Relaxed structures: F-43m BeSe(100) on I4/mmm Ca4P2O(001)

8 cells of BeSe(100) on 5 of Ca4P2O(001), with [001] along [2-10]; the film is strained by −2.8% and −2.8% in the plane and +2.3% along its normal. The learned potential PET-MAD placed the film on the substrate, for up to three pairs of terminations. DFT then relaxed up to 6 Å on each side of the interface, with the rest of the substrate held and the rest of the film rigid, and the same atoms of each slab alone.

The interface (56 Be, 60 Ca, 15 O, 30 P and 56 Se atoms), relaxed in r2SCAN+rVV10:
217
Lattice="4.4829 8.9659 0 -8.9659 4.4829 0 0 0 51.84" pbc="T T F"
Ca 0.003 0.005 6.618
Ca -4.48 4.488 6.618
Ca 0.002 4.488 6.618
Ca -4.48 8.971 6.618
Ca 0.003 8.971 6.618
P -2.247 2.239 7.066
P -6.73 6.722 7.066
P -2.247 6.722 7.066
P 2.236 6.722 7.066
P -2.247 11.205 7.066
Ca -0.003 2.241 9.131
Ca -6.727 4.482 9.128
O -4.484 4.481 9.087
Ca -2.244 4.482 9.128
O -0.001 4.481 9.087
Ca 2.239 4.482 9.128
Ca -4.486 6.724 9.131
Ca -0.003 6.724 9.131
O -4.484 8.964 9.087
Ca -2.244 8.965 9.128
O -0.001 8.964 9.087
Ca 2.239 8.965 9.128
O 4.482 8.964 9.087
Ca -4.486 11.207 9.131
Ca -0.003 11.207 9.131
P -2.241 2.241 11.187
P -6.724 6.724 11.187
P -2.241 6.724 11.187
P 2.241 6.724 11.187
P -2.241 11.207 11.187
Ca 0 0 11.747
Ca -4.483 4.483 11.747
Ca 0 4.483 11.747
Ca -4.483 8.966 11.747
Ca 0 8.966 11.747
Ca -2.241 2.241 14.05
Ca -6.724 6.724 14.05
Ca -2.241 6.724 14.05
Ca 2.241 6.724 14.05
Ca -2.241 11.207 14.05
P 0 0 14.61
P -4.483 4.483 14.61
P 0 4.483 14.61
P -4.483 8.966 14.61
P 0 8.966 14.61
Ca -4.483 2.241 16.651
O -2.241 2.241 16.651
Ca 0 2.241 16.651
Ca -6.724 4.483 16.651
Ca -2.241 4.483 16.651
Ca 2.241 4.483 16.651
O -6.724 6.724 16.651
Ca -4.483 6.724 16.651
O -2.241 6.724 16.651
Ca 0 6.724 16.651
O 2.241 6.724 16.651
Ca -2.242 8.966 16.651
Ca 2.241 8.966 16.651
Ca -4.483 11.207 16.651
O -2.241 11.207 16.651
P 0 0 18.692
P -4.483 4.483 18.692
P 0 4.483 18.692
P -4.483 8.966 18.692
P 0 8.966 18.692
Ca -2.241 2.241 19.251
Ca -6.724 6.724 19.251
Ca -2.241 6.724 19.251
Ca 2.241 6.724 19.251
Ca -2.241 11.207 19.251
Ca 0 0 21.554
Ca -4.483 4.483 21.554
Ca 0 4.483 21.554
Ca -4.483 8.966 21.554
Ca 0 8.966 21.554
P -2.241 2.241 22.114
P -6.724 6.724 22.114
P -2.241 6.724 22.114
P 2.241 6.724 22.114
P -2.241 11.207 22.114
Ca -2.178 4.499 24.047
O 0.056 4.498 24.027
O -4.537 8.949 24.013
Ca -2.305 8.948 24.048
O -4.448 4.448 24.111
Ca 2.243 4.484 24.142
Ca -4.47 6.691 24.072
Ca -0.013 6.757 24.07
O -0.033 8.999 24.11
Ca 0 11.206 24.141
Ca 0.064 2.252 24.223
Ca -6.713 4.408 24.17
O -8.965 4.482 24.186
Ca 2.232 9.04 24.172
Ca -4.543 11.194 24.221
P -2.242 6.723 25.954
P -2.117 2.408 26.197
P -6.586 6.439 26.229
P 2.106 7.002 26.225
P -2.362 11.037 26.196
Ca -4.005 4.529 26.69
Ca -0.477 8.915 26.693
Ca -4.48 13.443 26.888
Ca 0.028 4.97 27.01
Ca -4.52 8.472 27.03
Be -1.724 2.858 28.224
Be -6.147 5.837 28.227
Be 1.668 7.595 28.225
Be -2.749 10.581 28.223
Se -5.281 3.978 29.174
Se -1.883 4.89 29.174
Se -2.589 8.546 29.173
Se 0.808 9.453 29.175
Se -0.351 1.644 29.3
Se -4.124 11.79 29.3
Se 1.537 5.911 29.433
Se -6.008 7.515 29.441
Be -2.089 1.078 30.604
Be -3.527 4.439 30.56
Be -0.944 8.992 30.561
Be -2.384 12.352 30.604
Be -0.185 5.525 30.655
Be 3.275 6.605 30.672
Be -7.75 6.824 30.675
Be -4.284 7.905 30.658
Se -2.825 2.765 31.877
Se -3.877 6.146 31.921
Se -0.594 7.284 31.92
Se -1.647 10.666 31.877
Se 0.523 3.928 31.993
Se -7.285 5.069 31.951
Se 2.812 8.361 31.95
Se -4.995 9.504 31.992
Be -1.161 3.336 33.248
Be -5.582 5.603 33.241
Be 1.11 7.828 33.241
Be -3.31 10.095 33.249
Be 0.006 11.198 33.233
Be -2.235 6.715 33.258
Be -6.719 8.956 33.263
Be -4.477 13.439 33.255
Se -0.555 1.672 34.563
Se -5.038 3.913 34.563
Se -1.675 5.034 34.563
Se 1.687 6.155 34.563
Se -6.158 7.275 34.563
Se -2.796 8.396 34.563
Se 0.566 9.517 34.563
Se -3.917 11.758 34.563
Be -3.356 4.474 35.881
Be 0.006 5.594 35.881
Be -7.839 6.715 35.881
Be -4.477 7.836 35.881
Be -1.115 8.957 35.881
Be 2.247 10.077 35.881
Be -5.598 11.198 35.881
Be -2.236 12.319 35.881
Se -2.796 2.792 37.199
Se 0.566 3.913 37.199
Se -7.279 5.034 37.199
Se -3.917 6.155 37.199
Se -0.555 7.275 37.199
Se 2.808 8.396 37.199
Se -5.038 9.517 37.199
Se -1.675 10.638 37.199
Be -1.115 3.353 38.517
Be -5.598 5.594 38.517
Be -2.236 6.715 38.517
Be 1.126 7.836 38.517
Be -6.719 8.957 38.517
Be -3.357 10.077 38.517
Be 0.006 11.198 38.517
Be -4.477 13.439 38.517
Se -0.555 1.672 39.835
Se -5.038 3.913 39.835
Se -1.675 5.034 39.835
Se 1.687 6.155 39.835
Se -6.158 7.275 39.835
Se -2.796 8.396 39.835
Se 0.566 9.517 39.835
Se -3.917 11.758 39.835
Be -3.357 4.473 41.148
Be 0.005 5.595 41.135
Be -7.84 6.715 41.148
Be -4.478 7.837 41.135
Be -1.116 8.956 41.148
Be 2.247 10.078 41.135
Be -5.599 11.198 41.148
Be -2.236 12.32 41.135
Se -2.793 2.784 42.455
Se 0.562 3.922 42.454
Se -7.276 5.025 42.455
Se -3.921 6.163 42.454
Se -0.552 7.267 42.455
Se 2.803 8.405 42.454
Se -5.035 9.508 42.455
Se -1.68 10.646 42.454
Be -1.115 3.349 43.789
Be -5.597 5.591 43.789
Be -2.237 6.714 43.788
Be 1.127 7.832 43.789
Be -6.72 8.955 43.788
Be -3.356 10.074 43.789
Be 0.004 11.197 43.788
Be -4.479 13.438 43.788
Se -0.365 1.732 45.154
Se -4.848 3.973 45.154
Se -1.862 4.97 45.151
Be 0.007 5.591 45.249
Se 1.877 6.214 45.154
Se -6.345 7.211 45.151
Be -4.476 7.832 45.249
Se -2.606 8.456 45.154
Se 0.38 9.453 45.151
Be 2.249 10.074 45.249
Se -4.103 11.694 45.151
Be -2.234 12.316 45.249

The strained slab of F-43m BeSe(100) alone (56 Be and 56 Se atoms), relaxed in r2SCAN+rVV10:
112
Lattice="4.4829 8.9659 0 -8.9659 4.4829 0 0 0 30.24" pbc="T T F"
Be -1.096 3.361 7.067
Be -5.58 5.603 7.067
Be 1.145 7.844 7.069
Be -3.339 10.085 7.068
Se -0.491 1.487 7.168
Se -4.976 3.727 7.167
Se -1.738 5.223 7.168
Se 1.75 5.969 7.169
Se -6.222 7.465 7.166
Se -2.734 8.21 7.168
Se 0.504 9.706 7.168
Se -3.98 11.948 7.167
Be -3.353 4.47 8.532
Be 0.007 5.594 8.533
Be -7.836 6.713 8.533
Be -4.477 7.835 8.533
Be -1.112 8.954 8.532
Be 2.249 10.078 8.532
Be -5.594 11.196 8.533
Be -2.235 12.319 8.533
Se -2.787 2.794 9.869
Se 0.561 3.91 9.868
Se -7.269 5.035 9.869
Se -3.922 6.151 9.867
Se -0.545 7.276 9.868
Se 2.801 8.393 9.867
Se -5.027 9.518 9.868
Se -1.681 10.634 9.867
Be -1.113 3.353 11.184
Be -5.595 5.595 11.184
Be -2.233 6.715 11.172
Be 1.128 7.836 11.184
Be -6.716 8.957 11.172
Be -3.354 10.077 11.184
Be 0.007 11.198 11.172
Be -4.475 13.44 11.172
Se -0.553 1.672 12.486
Se -5.036 3.913 12.486
Se -1.673 5.034 12.486
Se 1.689 6.155 12.486
Se -6.156 7.276 12.486
Se -2.794 8.396 12.486
Se 0.568 9.517 12.486
Se -3.915 11.758 12.486
Be -3.354 4.474 13.804
Be 0.008 5.595 13.804
Be -7.838 6.715 13.804
Be -4.475 7.836 13.804
Be -1.113 8.957 13.804
Be 2.249 10.077 13.804
Be -5.596 11.198 13.804
Be -2.234 12.319 13.804
Se -2.794 2.793 15.122
Se 0.568 3.913 15.122
Se -7.277 5.034 15.122
Se -3.915 6.155 15.122
Se -0.553 7.276 15.122
Se 2.809 8.396 15.122
Se -5.036 9.517 15.122
Se -1.673 10.638 15.122
Be -1.113 3.353 16.44
Be -5.596 5.595 16.44
Be -2.234 6.715 16.44
Be 1.128 7.836 16.44
Be -6.717 8.957 16.44
Be -3.354 10.077 16.44
Be 0.008 11.198 16.44
Be -4.475 13.44 16.44
Se -0.553 1.672 17.758
Se -5.036 3.913 17.758
Se -1.673 5.034 17.758
Se 1.689 6.155 17.758
Se -6.156 7.276 17.758
Se -2.794 8.396 17.758
Se 0.568 9.517 17.758
Se -3.915 11.758 17.758
Be -3.355 4.474 19.072
Be 0.007 5.595 19.059
Be -7.838 6.715 19.072
Be -4.476 7.837 19.059
Be -1.114 8.957 19.072
Be 2.249 10.078 19.059
Be -5.597 11.198 19.072
Be -2.234 12.32 19.059
Se -2.791 2.784 20.378
Se 0.564 3.922 20.377
Se -7.274 5.026 20.378
Se -3.919 6.163 20.377
Se -0.55 7.267 20.378
Se 2.805 8.405 20.377
Se -5.033 9.508 20.378
Se -1.678 10.646 20.377
Be -1.113 3.35 21.712
Be -5.595 5.591 21.712
Be -2.235 6.714 21.711
Be 1.129 7.832 21.712
Be -6.718 8.956 21.711
Be -3.354 10.074 21.712
Be 0.006 11.197 21.711
Be -4.477 13.438 21.711
Se -0.363 1.732 23.077
Se -4.846 3.973 23.077
Se -1.86 4.97 23.074
Se 1.879 6.215 23.077
Se -6.343 7.211 23.074
Se -2.604 8.456 23.077
Se 0.382 9.453 23.074
Se -4.101 11.694 23.074
Be 0.009 5.591 23.173
Be -4.474 7.833 23.173
Be 2.251 10.074 23.173
Be -2.232 12.316 23.173

The interface (56 Be, 60 Ca, 15 O, 30 P and 56 Se atoms), relaxed in r2SCAN+rVV10:
217
Lattice="4.4829 8.9659 0 -8.9659 4.4829 0 0 0 56" pbc="T T F"
Ca 0.003 0.005 7.229
Ca -4.48 4.488 7.229
Ca 0.002 4.488 7.229
Ca -4.48 8.971 7.229
Ca 0.003 8.971 7.229
P -2.247 2.239 7.678
P -6.73 6.722 7.678
P -2.247 6.722 7.678
P 2.236 6.722 7.678
P -2.247 11.205 7.678
Ca -0.003 2.241 9.742
Ca -6.727 4.482 9.74
O -4.484 4.481 9.699
Ca -2.244 4.482 9.74
O -0.001 4.481 9.699
Ca 2.239 4.482 9.74
Ca -4.486 6.724 9.742
Ca -0.003 6.724 9.742
O -4.484 8.964 9.699
Ca -2.244 8.965 9.74
O -0.001 8.964 9.699
Ca 2.239 8.965 9.74
O 4.482 8.964 9.699
Ca -4.486 11.207 9.742
Ca -0.003 11.207 9.742
P -2.241 2.241 11.799
P -6.724 6.724 11.799
P -2.241 6.724 11.799
P 2.241 6.724 11.799
P -2.241 11.207 11.799
Ca 0 0 12.358
Ca -4.483 4.483 12.358
Ca 0 4.483 12.358
Ca -4.483 8.966 12.358
Ca 0 8.966 12.358
Ca -2.241 2.241 14.662
Ca -6.724 6.724 14.662
Ca -2.241 6.724 14.662
Ca 2.241 6.724 14.662
Ca -2.241 11.207 14.662
P 0 0 15.221
P -4.483 4.483 15.221
P 0 4.483 15.221
P -4.483 8.966 15.221
P 0 8.966 15.221
Ca -4.483 2.241 17.262
O -2.241 2.241 17.262
Ca 0 2.241 17.262
Ca -6.724 4.483 17.262
Ca -2.241 4.483 17.262
Ca 2.241 4.483 17.262
O -6.724 6.724 17.262
Ca -4.483 6.724 17.262
O -2.241 6.724 17.262
Ca 0 6.724 17.262
O 2.241 6.724 17.262
Ca -2.242 8.966 17.262
Ca 2.241 8.966 17.262
Ca -4.483 11.207 17.262
O -2.241 11.207 17.262
P 0 0 19.303
P -4.483 4.483 19.303
P 0 4.483 19.303
P -4.483 8.966 19.303
P 0 8.966 19.303
Ca -2.241 2.241 19.863
Ca -6.724 6.724 19.863
Ca -2.241 6.724 19.863
Ca 2.241 6.724 19.863
Ca -2.241 11.207 19.863
Ca 0 0 22.166
Ca -4.483 4.483 22.166
Ca 0 4.483 22.166
Ca -4.483 8.966 22.166
Ca 0 8.966 22.166
P -2.241 2.241 22.725
P -6.724 6.724 22.725
P -2.241 6.724 22.725
P 2.241 6.724 22.725
P -2.241 11.207 22.725
O -0.001 0.002 24.787
Ca 0.007 2.242 24.794
Ca -6.732 4.487 24.791
O -4.488 4.485 24.818
Ca -2.24 4.482 24.805
O 0.008 4.481 24.812
Ca -4.489 6.724 24.792
Ca 0.016 6.718 24.776
Ca -6.715 8.96 24.786
O -4.48 8.963 24.773
Ca -2.245 8.959 24.762
O 0 8.966 24.818
Ca 2.246 8.974 24.766
Ca -4.481 11.206 24.775
Ca -0.015 11.213 24.774
P -2.262 2.236 26.765
P -6.721 6.727 26.833
P -2.221 6.731 26.764
P 2.262 6.74 26.767
P -2.262 11.186 26.772
Ca -0.006 8.974 27.283
Ca -4.539 4.495 27.357
Ca 0.074 4.467 27.364
Ca -4.445 8.972 27.368
Ca 4.454 8.956 27.361
Se -1.103 1.285 30.02
Se -5.407 3.195 30.04
Se 1.067 5.778 30.033
Se -3.25 7.706 30.016
Be 0.187 1.56 31.633
Be 2.369 6.018 31.625
Be -4.529 7.428 31.636
Be -2.088 8.258 31.645
Be 2.214 9.692 31.644
Be -2.241 11.928 31.622
Be -4.238 3.767 31.672
Be -0.099 5.219 31.673
Se 0.065 3.379 32.826
Se -7.759 4.495 32.781
Se -4.411 5.605 32.825
Se 2.311 7.852 32.804
Se -5.554 8.973 32.784
Se -2.176 10.099 32.806
Se -3.267 2.239 32.857
Se -1.08 6.747 32.853
Be 1.756 3.913 34.145
Be -6.102 5.072 34.145
Be 0.621 7.321 34.146
Be 4.008 8.389 34.126
Be -3.873 9.562 34.127
Be -0.486 10.631 34.148
Be -1.607 2.831 34.172
Be -2.738 6.154 34.17
Se -1.043 1.119 35.449
Se -5.538 3.37 35.447
Se 1.191 5.616 35.447
Se -3.303 7.865 35.449
Se -2.173 4.493 35.484
Se -6.656 6.734 35.469
Se 0.068 8.976 35.476
Se -4.415 11.217 35.463
Be 0.629 1.691 36.775
Be -3.854 3.932 36.775
Be -0.492 5.053 36.775
Be 2.87 6.174 36.775
Be -4.975 7.295 36.775
Be -1.613 8.415 36.775
Be 1.749 9.536 36.775
Be -2.734 11.777 36.775
Se -3.294 2.251 38.093
Se 0.068 3.372 38.093
Se -7.777 4.493 38.093
Se -4.415 5.613 38.093
Se -1.052 6.734 38.093
Se 2.31 7.855 38.093
Se -5.535 8.976 38.093
Se -2.173 10.096 38.093
Be -1.613 2.812 39.411
Be 1.749 3.932 39.411
Be -6.096 5.053 39.411
Be -2.734 6.174 39.411
Be 0.629 7.295 39.411
Be 3.991 8.415 39.411
Be -3.854 9.536 39.411
Be -0.492 10.657 39.411
Se -1.052 1.131 40.729
Se -5.535 3.372 40.729
Se -2.173 4.493 40.729
Se 1.189 5.613 40.729
Se -6.656 6.734 40.729
Se -3.294 7.855 40.729
Se 0.068 8.976 40.729
Se -4.415 11.217 40.729
Be 0.629 1.691 42.047
Be -3.854 3.932 42.047
Be -0.492 5.053 42.047
Be 2.87 6.174 42.047
Be -4.975 7.295 42.047
Be -1.613 8.415 42.047
Be 1.749 9.536 42.047
Be -2.734 11.777 42.047
Se -3.294 2.251 43.343
Se -7.777 4.493 43.343
Se -1.052 6.734 43.343
Se -5.535 8.976 43.343
Se 0.068 3.372 43.365
Se -4.415 5.613 43.365
Se 2.309 7.854 43.365
Se -2.173 10.096 43.365
Be -1.637 2.803 44.663
Be 1.773 3.94 44.663
Be -6.12 5.044 44.663
Be -2.71 6.182 44.663
Be 0.604 7.285 44.663
Be 4.014 8.423 44.663
Be -3.878 9.527 44.663
Be -0.468 10.665 44.663
Se -1.053 1.129 45.989
Se -5.536 3.371 45.989
Se -2.173 4.492 45.989
Se 1.188 5.612 45.989
Se -6.656 6.734 45.989
Se -3.294 7.854 45.989
Se 0.068 8.975 45.989
Se -4.415 11.217 45.989
Be 0.487 2.114 47.192
Be -3.996 4.356 47.192
Be -0.35 4.623 47.193
Be 2.729 6.597 47.192
Be -4.833 6.865 47.193
Be -1.754 8.838 47.192
Be 1.891 9.106 47.193
Be -2.592 11.348 47.193
Se 0.067 3.367 48.761
Se -4.416 5.609 48.761
Se 2.308 7.85 48.761
Se -2.174 10.092 48.761

The strained slab of F-43m BeSe(100) alone (56 Be and 56 Se atoms), relaxed in r2SCAN+rVV10:
112
Lattice="4.4829 8.9659 0 -8.9659 4.4829 0 0 0 32" pbc="T T F"
Se -1.052 1.133 6.638
Se -5.535 3.374 6.638
Se 1.189 5.616 6.638
Se -3.294 7.857 6.638
Be 0.211 1.554 8.195
Be -4.272 3.796 8.195
Be -0.074 5.195 8.194
Be 2.452 6.037 8.195
Be -4.557 7.436 8.194
Be -2.031 8.278 8.195
Be 2.167 9.678 8.194
Be -2.316 11.919 8.194
Se -3.293 2.254 9.414
Se 0.069 3.375 9.414
Se -7.776 4.496 9.414
Se -4.414 5.616 9.414
Se -1.052 6.737 9.414
Se 2.311 7.858 9.414
Se -5.534 8.979 9.414
Se -2.172 10.099 9.414
Be -1.619 2.838 10.745
Be 1.758 3.912 10.745
Be -6.102 5.08 10.745
Be -2.725 6.154 10.745
Be 0.622 7.321 10.745
Be 4 8.395 10.745
Be -3.861 9.563 10.745
Be -0.483 10.637 10.745
Se -1.05 1.134 12.044
Se -5.533 3.376 12.044
Se 1.191 5.617 12.044
Se -3.292 7.859 12.044
Se -2.171 4.496 12.064
Se -6.654 6.738 12.064
Se 0.07 8.979 12.064
Se -4.412 11.221 12.064
Be 0.631 1.695 13.364
Be -3.852 3.937 13.364
Be -0.49 5.057 13.364
Be 2.872 6.178 13.364
Be -4.973 7.299 13.364
Be -1.611 8.419 13.364
Be 1.752 9.54 13.364
Be -2.731 11.782 13.364
Se -3.292 2.256 14.682
Se 0.071 3.376 14.682
Se -7.775 4.497 14.682
Se -4.412 5.618 14.682
Se -1.05 6.738 14.682
Se 2.312 7.859 14.682
Se -5.533 8.98 14.682
Se -2.171 10.101 14.682
Be -1.611 2.816 16
Be 1.752 3.937 16
Be -6.093 5.057 16
Be -2.731 6.178 16
Be 0.631 7.299 16
Be 3.993 8.419 16
Be -3.852 9.54 16
Be -0.49 10.661 16
Se -1.05 1.135 17.319
Se -5.533 3.376 17.319
Se -2.171 4.497 17.319
Se 1.191 5.618 17.319
Se -6.654 6.738 17.319
Se -3.292 7.859 17.319
Se 0.07 8.98 17.319
Se -4.412 11.221 17.319
Be 0.631 1.695 18.637
Be -3.852 3.937 18.637
Be -0.49 5.057 18.637
Be 2.872 6.178 18.637
Be -4.973 7.299 18.637
Be -1.611 8.419 18.637
Be 1.752 9.54 18.637
Be -2.731 11.782 18.637
Se -3.291 2.256 19.932
Se -7.774 4.497 19.932
Se -1.05 6.738 19.932
Se -5.533 8.98 19.932
Se 0.07 3.376 19.954
Se -4.413 5.617 19.954
Se 2.312 7.859 19.954
Se -2.171 10.1 19.954
Be -1.635 2.807 21.252
Be 1.775 3.945 21.253
Be -6.118 5.048 21.252
Be -2.708 6.186 21.253
Be 0.607 7.29 21.252
Be 4.017 8.427 21.253
Be -3.876 9.531 21.252
Be -0.466 10.669 21.253
Se -1.051 1.134 22.578
Se -5.534 3.375 22.578
Se -2.171 4.497 22.578
Se 1.191 5.617 22.578
Se -6.654 6.738 22.578
Se -3.292 7.858 22.578
Se 0.071 8.98 22.578
Se -4.412 11.221 22.578
Be 0.49 2.118 23.781
Be -3.993 4.36 23.781
Be -0.348 4.627 23.783
Be 2.731 6.601 23.781
Be -4.831 6.869 23.783
Be -1.752 8.843 23.781
Be 1.894 9.11 23.783
Be -2.589 11.352 23.783
Se 0.069 3.372 25.35
Se -4.414 5.613 25.35
Se 2.311 7.855 25.35
Se -2.172 10.096 25.35
